Relaxed structures: amorphous Ge16Se73Te11

A learned potential made each cell by melting and quenching, and DFT then relaxed it at 0 K.

A cell of the glass, with its volume free (Ge16Se73Te11), relaxed in r2SCAN+rVV10:
100
Lattice="14.8401 0 0 0 14.8401 0 0 0 14.8401" pbc="T T T"
Se 7.332 0.076 0.181
Se 0.86 0.248 0.251
Se 14.792 2.414 0.266
Se 10.356 7.62 0.334
Se 8.004 10.971 0.44
Se 1.218 11.633 0.697
Ge 6.387 12.786 0.682
Se 10.994 1.083 0.83
Ge 7.5 4.664 0.806
Ge 4.546 5.207 0.862
Se 5.721 3.135 1.051
Se 11.868 10.337 1.055
Se 6.341 6.717 1.228
Se 4.306 9.685 1.533
Ge 11.562 12.641 1.466
Se 2.803 0.326 1.558
Ge 9.024 0.212 1.889
Se 9.512 4.365 2.036
Se 2.741 5.415 2.31
Se 9.498 12.86 2.673
Se 13.474 13.227 2.763
Se 3.768 11.511 2.933
Se 5.729 12.83 2.997
Se 0.335 9.015 3.05
Ge 12.924 9.816 3.138
Se 14.594 5.089 3.454
Se 1.994 14.263 3.568
Se 8.554 1.57 3.816
Se 13.759 1.686 3.795
Se 11.933 7.911 4.13
Ge 14.196 7.25 4.322
Se 3.354 8.261 4.348
Ge 3.891 5.973 4.362
Se 12.863 11.778 4.524
Se 6.183 5.419 4.577
Se 9.532 10.184 4.804
Se 8.379 8.141 4.873
Se 1.592 1.2 5.016
Te 11.764 0.158 5.087
Se 5.187 1.854 5.058
Ge 13.614 3.623 5.06
Se 11.304 4.083 5.445
Te 7.739 0.028 5.653
Se 2.923 4.707 6.114
Ge 5.169 3.931 6.178
Ge 3.907 9.289 6.406
Se 5.954 10.465 6.367
Se 3.534 0.923 6.456
Se 9.86 13.659 6.45
Se 0.087 7.12 6.584
Se 11.112 2.114 6.694
Se 7.202 8.55 6.869
Se 2.183 10.842 6.876
Te 10.509 10.501 7.21
Se 14.665 3.44 7.253
Se 13.886 9.07 7.331
Se 14.025 1.242 7.788
Se 11.662 8.368 7.852
Se 1.165 0.043 8.229
Se 4.148 7.671 8.224
Se 6.236 4.317 8.34
Se 5.696 0.889 9.14
Te 14.021 12.644 9.147
Ge 2.507 10.437 9.207
Se 2.125 8.081 9.462
Se 8.912 12.98 9.571
Se 4.092 14.212 9.838
Te 4.342 4.851 9.929
Se 9.373 1.473 9.968
Se 4.691 11.086 9.98
Te 6.026 8.9 10.116
Se 12.41 3.362 10.248
Se 1.171 11.894 10.522
Se 10.991 13.48 10.545
Te 2.133 0.895 10.587
Se 12.14 11.392 10.553
Se 13.827 6.555 10.883
Se 14.398 8.874 10.868
Te 7.193 1.094 11.307
Se 13.976 1.869 11.262
Se 10.434 3.116 11.415
Te 7.368 12.855 11.588
Se 7.833 10.109 11.709
Te 5.086 3.562 12.428
Se 4.101 1.346 12.829
Te 0.598 3.301 12.804
Se 10.955 8.054 12.947
Se 2.856 9.289 12.88
Ge 12.922 6.705 13.071
Ge 0.474 9.255 13.079
Se 8.381 4.704 13.433
Se 3.488 5.31 13.534
Se 14.671 11.477 13.644
Se 6.894 9.528 13.833
Se 12.331 4.556 13.938
Se 4.667 12.703 13.874
Se 11.418 14.006 14.363
Se 14.587 7.536 14.542
Ge 3.293 10.863 14.597
Ge 10.254 5.295 14.793

A cell of the glass, with its volume free (Ge16Se73Te11), relaxed in r2SCAN+rVV10:
100
Lattice="14.6568 0 0 0 14.6568 0 0 0 14.6568" pbc="T T T"
Se 2.768 10.651 0.098
Se 7.867 13.952 0.127
Se 7.961 3.263 0.205
Se 5.168 10.727 0.234
Se 4.031 13.731 0.26
Se 4.208 2.633 0.792
Te 10.44 3.264 0.793
Se 4.695 5.728 0.848
Te 11.408 13.333 0.773
Se 0.334 6.092 1.24
Ge 6.389 7.275 1.565
Se 14.209 2.631 1.738
Se 13.211 7.46 1.948
Se 7.704 5.564 2.612
Ge 5.516 10.665 2.604
Se 9.899 6.488 2.66
Te 11.56 11.576 2.837
Te 0.923 13.839 2.812
Se 7.643 0.878 2.898
Se 10.014 1.009 3.036
Ge 0.477 4.417 2.992
Se 7.707 11.549 2.952
Se 3.703 2.446 3.098
Se 13.675 0.867 3.183
Se 9.373 8.689 3.253
Se 5.35 8.438 3.383
Se 0.719 10.472 3.398
Se 2.762 4.482 3.733
Se 3.817 11.806 3.805
Ge 7.177 13.536 4.134
Ge 14.006 7.461 4.197
Te 10.806 3.045 4.334
Se 1.475 8.473 4.414
Se 4.847 13.867 4.449
Se 13.92 5.18 4.88
Se 12.424 12.729 4.957
Se 6.631 3.66 5.326
Ge 0.01 11.857 5.251
Se 1.404 13.778 5.356
Se 8.727 8.409 5.547
Se 12.421 8.584 5.501
Se 8.526 13.821 6.063
Se 5.869 1.622 6.19
Se 11.558 1.607 6.391
Se 9.878 10.2 6.458
Se 5.983 10.838 6.659
Se 3.64 2.204 6.785
Se 8.245 4.473 6.847
Se 4.797 6.259 6.754
Ge 8.142 11.711 7.125
Se 0.519 10.811 7.321
Ge 13.684 8.971 7.486
Se 0.484 3.404 7.597
Ge 12.759 3.073 7.776
Se 11.531 5.131 7.94
Ge 6.686 5.774 8.111
Se 3.969 7.902 8.236
Se 12.511 12.632 8.25
Ge 5.925 9.232 8.424
Se 0.262 7.212 8.494
Se 7.818 7.816 8.682
Se 1.579 14.508 8.839
Se 3.61 1.038 8.852
Te 10.404 13.81 8.97
Se 11.965 9.16 9.122
Ge 0.472 1.897 9.443
Se 8.63 12.045 9.44
Se 4.811 12.458 9.53
Se 12.774 1.802 9.778
Te 9.137 2.362 9.958
Se 6.106 4.627 10.127
Ge 13.16 7.381 10.106
Se 11.824 5.414 10.24
Se 5.8 10.461 10.437
Se 13.641 12.997 10.354
Se 8.354 4.64 10.812
Se 0.255 11.136 10.899
Se 3.58 12.965 11.442
Se 1.69 2.346 11.461
Se 10.129 8.718 11.88
Se 9.84 1.204 12.115
Se 3.319 5.95 12.129
Se 3.18 8.256 12.149
Se 5.843 1.425 12.28
Se 11.143 10.777 12.327
Se 13.811 7.729 12.384
Ge 13.441 10.075 12.461
Te 0.451 4.11 12.777
Se 7.368 12.668 12.836
Ge 5.275 13.828 12.841
Se 12.935 2.741 13.077
Se 5.326 5.4 13.251
Ge 7.893 1.32 13.475
Se 11.462 4.595 13.467
Te 10.12 7.55 14.202
Se 2.352 8.41 14.412
Te 7.567 8.744 14.427
Te 13.997 13.21 14.356
Se 2.796 1.03 14.516
Se 14.224 10.707 14.649

A cell of the glass, with its volume free (Ge16Se73Te11), relaxed in r2SCAN+rVV10:
100
Lattice="14.6483 0 0 0 14.6483 0 0 0 14.6483" pbc="T T T"
Se 12.5 2.638 0.034
Ge 2.609 6.783 0.144
Se 2.409 3.2 0.294
Se 5.514 0.822 0.67
Se 0.452 9.906 0.689
Se 7.656 10.21 0.789
Se 7.521 4.208 0.881
Ge 11.18 0.941 1.037
Te 12.347 6.926 1.125
Se 9.993 7.831 1.105
Se 2.253 13.324 1.117
Se 6.256 6.102 1.572
Se 9.302 11.666 1.695
Se 7.043 2.179 1.896
Se 13.442 3.472 2.01
Se 12.49 13.826 1.998
Ge 1.465 11.418 2.279
Se 3.342 2.583 2.43
Se 1.966 6.309 2.402
Se 12.024 5.102 2.91
Se 10.131 1.665 3.081
Se 3.203 10.115 3.217
Se 7.386 6.825 3.548
Ge 1.712 8.31 3.669
Se 14.025 8.863 3.703
Ge 8.465 12.203 3.828
Se 6.508 13.549 3.873
Te 1.454 2.307 4.046
Se 0.198 12.485 4.014
Ge 11.472 14.597 3.99
Te 5.277 7.533 4.806
Se 7.894 10.216 5.016
Se 1.178 4.622 5.059
Se 10.279 12.921 5.173
Se 4.913 4.999 5.313
Ge 14.338 10.536 5.353
Se 13.15 0.427 5.621
Se 10.982 7.707 5.554
Se 9.449 4.564 5.751
Se 2.052 7.8 5.992
Se 6.58 13.729 6.246
Se 9.038 6.782 6.465
Se 3.009 4.667 6.593
Se 12.322 10.907 6.644
Se 9.545 1.168 6.768
Se 1.492 9.961 6.815
Ge 6.872 11.393 6.803
Te 2.865 13.748 7
Se 12.66 7.337 7.089
Se 4.722 10.426 7.171
Ge 11.818 1.456 7.35
Se 6.397 2.642 7.384
Se 12.576 3.716 7.368
Ge 8.693 3.247 7.563
Se 5.393 8.306 7.893
Te 0.247 2.897 8.106
Te 0.452 13.162 8.235
Se 12.686 9.384 8.351
Se 3.432 1.073 8.453
Se 8.204 10.991 8.721
Se 5.637 4.28 8.909
Se 12.3 0.212 9.365
Se 7.063 14.592 9.39
Se 9.217 4.254 9.651
Se 0.033 6.684 9.725
Ge 4.788 0.005 10.119
Ge 0.299 4.325 10.236
Ge 7.016 12.374 10.241
Se 10.125 0.222 10.322
Te 5.061 8.733 10.515
Se 4.625 12.289 10.557
Se 1.367 13.092 10.633
Te 7.062 3.493 10.845
Se 3.569 6.261 10.894
Se 7.225 7.465 10.929
Se 2.357 3.991 11.265
Te 12.011 6.101 11.38
Se 1.543 9.743 11.442
Se 13.078 3.738 11.546
Ge 1.527 7.348 11.484
Te 0.542 0.475 11.934
Se 10.182 8.745 11.897
Se 4.507 1.499 11.977
Se 9.917 1.582 12.225
Se 8.298 12.043 12.191
Se 12.914 14.203 12.465
Se 10.148 5.085 12.915
Se 12.251 9.105 12.961
Se 6.453 0.768 13.169
Se 6.948 7.103 13.317
Se 0.575 6.675 13.553
Ge 9.324 7.191 13.556
Ge 2.187 10.128 13.724
Se 3.017 12.388 13.711
Te 6.354 11.66 13.847
Se 13.713 12.391 13.824
Se 9.672 0.035 14.042
Se 3.996 8.655 14.242
Se 11.831 11.123 14.224
Se 3.921 4.824 14.265

A cell of the glass, with its volume free (Ge16Se73Te11), relaxed in r2SCAN+rVV10:
100
Lattice="14.642 0 0 0 14.642 0 0 0 14.642" pbc="T T T"
Ge 0.614 7.833 0.009
Se 7.163 10.577 0.046
Se 14.493 11.706 0.05
Te 0.901 5.248 0.153
Ge 12.178 12.177 0.341
Ge 5.209 5.345 0.514
Se 4.658 3.046 0.858
Se 0.912 0.612 0.964
Se 10.296 2.758 0.986
Se 7.276 6.245 1.31
Se 3.56 6.837 1.437
Se 3.682 11.825 1.619
Se 11.586 10.284 1.703
Te 8.489 11.876 1.744
Se 11.856 14.139 1.653
Te 11.617 6.308 1.902
Ge 13.949 10.445 2.008
Te 3.053 14.333 2.01
Se 12.065 3.802 2.1
Se 0.571 8.495 2.334
Se 8.572 1.042 3.126
Te 4.305 2.507 3.348
Ge 6.335 7.214 3.269
Se 5.722 9.539 3.264
Se 1.858 3.393 3.463
Se 8.359 3.362 3.596
Se 4.215 6.177 3.612
Se 6.521 0.051 3.796
Ge 12.357 13.177 3.772
Se 7.689 10.554 3.918
Se 14.235 11.738 3.982
Se 10.163 12.638 4.579
Se 13.093 0.468 4.971
Te 10.41 3.965 4.987
Se 7.772 6.594 5.018
Se 13.777 4.78 5.205
Se 10.719 9.002 5.181
Te 3.249 11.461 5.207
Se 2.501 9.088 5.5
Ge 1.254 3.785 5.704
Se 6.211 0.108 6.131
Ge 10.635 11.07 6.351
Se 4.487 1.72 6.475
Se 5.4 3.894 6.529
Se 14.043 8.53 6.488
Se 9.429 0.508 6.604
Se 6.218 7.469 6.664
Ge 11.789 0.438 6.946
Se 2.244 5.611 6.875
Ge 14.598 6.283 6.857
Se 11.765 7.811 6.887
Se 1.152 1.761 7.031
Se 1.813 12.309 7.141
Se 9.356 4.636 7.237
Se 12.784 11.546 7.26
Se 3.262 8.647 7.731
Se 8.875 11.365 7.941
Se 12.473 2.383 8.08
Se 7.474 7.975 8.522
Se 12.339 13.42 8.586
Ge 2.881 10.832 8.663
Ge 10.321 3.11 8.79
Se 13.437 5.552 8.826
Se 5.209 11.386 8.755
Se 9.06 1.049 8.867
Te 5.206 4.728 9.015
Se 5.217 13.718 9.019
Se 2.199 2.321 9.065
Se 7.651 5.865 9.79
Se 10.062 11.01 9.972
Te 6.329 2.344 10.074
Se 13.814 7.263 10.35
Se 1.427 10.613 10.526
Se 0.468 2.878 10.594
Te 10.117 6.88 10.697
Se 4.705 8.32 10.829
Se 10.534 3.995 10.921
Se 6.575 13.987 10.937
Se 1.349 6.629 11.056
Se 8.938 9.333 11.109
Ge 2.417 8.684 11.552
Se 4.461 2.386 11.946
Se 0.207 1.021 11.955
Se 4.438 11.536 12.417
Se 3.01 13.403 12.374
Ge 4.93 0.13 12.512
Te 9.504 1.194 12.459
Se 5.9 7.763 12.746
Se 5.557 5.4 12.795
Se 11.195 12.384 12.847
Se 9.954 6.523 13.235
Se 13.56 4.645 13.261
Se 9.134 13.41 13.4
Se 13.297 8.485 13.498
Se 1.644 1.832 13.743
Se 11.519 1.83 13.768
Se 2.421 9.173 13.872
Ge 12.201 6.432 14.004
Se 6.166 14.336 14.514
Ge 5.325 12.072 14.566

A cell of the glass, with its volume free (Ge16Se73Te11), relaxed in r2SCAN+rVV10:
100
Lattice="14.7647 0 0 0 14.7647 0 0 0 14.7647" pbc="T T T"
Se 12.866 6.907 0.087
Se 7.429 2.611 0.195
Se 0.714 10.127 0.392
Se 1.619 2.959 0.537
Se 8.74 12.741 0.895
Se 5.769 8.802 1.049
Se 9.365 8.307 1.173
Se 14.098 11.786 1.348
Se 12.043 10.574 1.462
Te 13.474 0.964 1.695
Ge 12.971 8.42 1.949
Se 13.032 3.426 1.996
Se 4.828 12.528 1.986
Se 0.496 4.314 2.083
Se 9.607 4.769 2.1
Se 0.563 8.686 2.288
Te 4.278 3.249 2.395
Ge 8.061 2.935 2.461
Se 3.497 5.666 2.511
Ge 5.461 10.409 2.807
Te 2.392 12.629 2.767
Se 9.198 0.898 2.982
Ge 8.415 8.644 3.373
Se 11.809 7.232 3.721
Se 6.856 6.877 3.784
Se 7.591 10.821 3.778
Se 13.657 14.526 3.922
Te 2.641 0.304 3.971
Se 6.277 3.25 3.997
Se 11.588 13.358 4.042
Se 3.847 9.485 4.283
Ge 2.486 5.549 4.696
Se 0.4 6.694 4.705
Se 10.311 8.638 4.823
Se 0.311 11.209 5.243
Ge 8.948 0.814 5.35
Ge 5.329 7.929 5.304
Se 9.537 3.104 5.628
Se 2.203 3.34 5.618
Se 14.639 3.084 5.712
Te 12.647 10.785 5.787
Se 6.785 0.118 6.099
Se 10.53 13.906 6.064
Ge 14.248 5.316 6.44
Se 4.046 6.233 6.352
Se 11.887 5.516 6.464
Se 2.137 14.687 6.476
Se 6.495 8.888 7.128
Se 7.809 6.87 7.333
Se 13.127 8.727 7.259
Se 3.222 11.316 7.53
Ge 0.811 11.537 7.531
Se 3.822 13.589 7.652
Se 9.042 3.792 7.824
Se 7.571 13.495 7.863
Ge 11.398 4.094 8.296
Se 14.633 13.65 8.276
Se 12.411 1.962 8.473
Se 0.359 6.151 8.476
Se 2.999 3.523 8.785
Se 14.648 9.736 8.806
Se 10.061 9.518 9.189
Se 11.26 12.802 9.224
Se 0.854 4.078 9.482
Te 8.957 7.263 9.543
Se 3.335 7.613 9.743
Se 7.006 14.617 9.85
Se 10.865 1.298 10.174
Se 13.439 13.113 10.213
Se 2.505 0.198 10.35
Se 11.87 5.074 10.425
Te 8.29 10.877 10.536
Se 4.409 4.093 10.583
Se 1.984 10.905 10.744
Se 5.433 7.828 10.8
Se 5.648 12.95 10.884
Ge 10.148 12.553 11.308
Ge 10.622 3.337 11.428
Se 8.281 3.951 11.432
Ge 2.045 8.612 11.487
Se 0.059 7.411 11.615
Se 1.361 1.679 11.782
Te 13.107 9.516 11.85
Ge 4.002 14.267 12.03
Ge 3.333 2.897 12.311
Se 9.035 14.505 12.291
Te 0.878 12.186 12.64
Se 4.802 6.95 12.873
Se 11.706 11.795 12.863
Se 8.513 5.702 12.992
Se 4.916 1.342 13.22
Se 11.596 7.908 13.159
Se 3.331 8.688 13.512
Se 11.242 3.135 13.717
Se 3.086 12.855 13.712
Se 2.581 4.586 13.796
Se 6.428 10.252 14.141
Te 9.057 10.4 14.409
Te 10.235 14.404 14.549
Ge 9.243 4.108 14.616

A cell of the glass, with its volume free (Ge16Se73Te11), relaxed in r2SCAN+rVV10:
100
Lattice="14.6136 0 0 0 14.6136 0 0 0 14.6136" pbc="T T T"
Te 12.571 7.623 0.493
Se 8.655 7.709 0.579
Se 3.796 11.595 0.556
Se 8.182 3.78 0.652
Se 9.685 14.257 1.154
Se 11.155 5.652 1.27
Se 11.1 10.784 1.272
Ge 3.761 0.37 1.415
Se 12.628 3.825 1.45
Se 0.505 1.483 1.482
Se 6.071 0.573 1.626
Se 1.759 8.781 1.693
Ge 9.029 9.74 1.793
Se 7.168 11.234 1.915
Se 2.865 12.925 2.223
Te 6.379 4.054 2.424
Se 2.521 2.086 2.547
Se 10.719 12.742 2.563
Se 1.816 5.211 2.718
Se 0.57 7.228 2.945
Se 14.457 11.6 3.334
Se 7.354 6.134 3.535
Se 9.588 3.055 4.026
Se 9.011 8.986 4.049
Se 11.49 6.394 4.139
Ge 7.033 10.332 4.117
Te 14.147 14.138 4.078
Te 6.095 1.306 4.219
Se 4.955 9.156 4.16
Ge 9.379 5.347 4.592
Se 3.218 5.369 4.561
Se 13.471 2.308 5.046
Se 2.832 13.931 5.238
Se 14.524 10.716 5.447
Se 5.205 13.829 5.42
Se 10.35 14.502 5.423
Ge 11.212 2.146 5.566
Ge 12.44 13.466 5.915
Se 12.216 11.045 6.015
Se 7.344 11.749 6.019
Te 14.277 4.954 6.167
Se 2.077 4.329 6.438
Se 4.891 8.592 6.434
Se 11.39 7.085 6.498
Se 14.508 7.634 6.579
Se 7.059 2.443 6.736
Se 9.094 6.367 6.728
Se 9.194 10.498 6.848
Te 5.89 4.577 6.984
Se 2.178 0.732 7.052
Se 3.098 9.838 7.317
Se 10.409 2.83 7.75
Se 13.007 14.353 8.044
Te 3.961 12.057 8.173
Te 0.835 13.603 8.312
Ge 14.07 8.113 8.833
Se 12.268 2.692 9.131
Se 11.661 8.104 9.317
Se 14.514 10.414 9.269
Te 8.635 10.362 9.357
Te 11.905 10.682 9.482
Te 5.155 3.995 9.58
Se 8.439 12.89 9.58
Se 1.533 3.565 9.657
Se 5.517 0.486 9.953
Se 3.303 5.654 9.997
Se 4.801 7.769 9.998
Se 12.269 4.907 10.059
Se 4.918 11.169 10.44
Ge 14.582 4.907 10.677
Se 0.621 7.213 10.66
Ge 6.351 13.028 10.741
Se 8.402 7.191 11.246
Se 1.943 12.736 11.345
Se 12.3 13.216 11.535
Se 8.558 4.196 11.57
Se 8.795 1.85 11.949
Ge 6.167 7.756 11.878
Ge 6.536 1.143 12.021
Se 11.909 10.951 12.064
Se 14.282 1.22 12.404
Ge 14.548 13.471 12.388
Se 8.608 10.566 12.647
Se 11.75 7.771 12.682
Se 2.72 9.242 12.793
Se 5.198 2.852 12.945
Se 6.694 13.604 13.038
Se 14.342 4.636 13.051
Ge 9.448 8.344 13.056
Se 6.352 9.906 13.065
Ge 6.941 4.416 13.329
Ge 2.144 11.512 13.422
Se 1.929 4.116 13.631
Se 5.505 6.297 13.641
Se 3.199 0.305 13.705
Ge 1.397 1.81 13.909
Se 1.079 8.16 14.062
Se 11.407 2.716 14.299
Se 0.022 12.11 14.344
Se 11.594 0.457 14.545
